Relaxed crystal structures

WMn2B4 (Immm), relaxed in PBEsol:
{"group": "Immm", "cell": {"a": 3.057, "b": 12.741, "c": 2.994}, "sites": [["W", "2c", 0.5, 0.5, 0], ["Mn", "4g", 0, 0.1859, 0], ["B", "4g", 0, 0.3511, 0], ["B", "4h", 0, 0.4277, 0.5]]}

WMn4Sb4 (I4/m), relaxed in r2SCAN:
{"group": "I4/m", "cell": {"a": 10.219, "c": 3.621}, "sites": [["W", "2a", 0, 0, 0], ["Mn", "8h", 0.316, 0.3998, 0], ["Sb", "8h", 0.0754, 0.2737, 0]]}

WMn3B4 (Pm), relaxed in r2SCAN:
{"group": "Pm", "cell": {"a": 5.645, "b": 2.997, "c": 4.282, "beta": 90.34}, "sites": [["W", "1a", 0.175, 0, 0.123], ["Mn", "1a", 0.6735, 0, 0.3751], ["Mn", "1b", 0.8226, 0.5, 0.8744], ["Mn", "1b", 0.3273, 0.5, 0.6179], ["B", "1a", 0.027, 0, 0.6176], ["B", "1a", 0.5405, 0, 0.8804], ["B", "1b", 0.9575, 0.5, 0.4018], ["B", "1b", 0.4774, 0.5, 0.1017]]}

WMn4Ge4 (I4/m), relaxed in r2SCAN:
{"group": "I4/m", "cell": {"a": 9.761, "c": 3.085}, "sites": [["W", "2a", 0, 0, 0], ["Mn", "8h", 0.2978, 0.3762, 0], ["Ge", "8h", 0.0611, 0.2772, 0]]}

WMn4Pb4 (C2/m), relaxed in r2SCAN:
{"group": "C2/m", "cell": {"a": 15.77, "b": 6.578, "c": 7.741, "beta": 90.83}, "sites": [["W", "4i", 0.2447, 0, 0.0114], ["Mn", "8j", 0.1226, 0.2623, 0.9103], ["Mn", "8j", 0.2024, 0.2805, 0.2532], ["Pb", "4i", 0.0489, 0, 0.1947], ["Pb", "4i", 0.139, 0, 0.5838], ["Pb", "4i", 0.3343, 0, 0.411], ["Pb", "4i", 0.4678, 0, 0.7902]]}

WFe4Pb2 (Ibam), relaxed in r2SCAN:
{"group": "Ibam", "cell": {"a": 9.181, "b": 11.209, "c": 4.783}, "sites": [["W", "4a", 0, 0, 0.25], ["Fe", "8j", 0.0716, 0.2161, 0], ["Fe", "8j", 0.1807, 0.8365, 0], ["Pb", "8j", 0.1617, 0.5928, 0]]}

WMn4Sn4 (C2/m), relaxed in r2SCAN:
{"group": "C2/m", "cell": {"a": 12.838, "b": 4.162, "c": 7.802, "beta": 122.42}, "sites": [["W", "2a", 0, 0, 0], ["Mn", "4i", 0.3332, 0, 0.9924], ["Mn", "4i", 0.4164, 0, 0.7366], ["Sn", "4i", 0.0707, 0, 0.7168], ["Sn", "4i", 0.2555, 0, 0.3099]]}
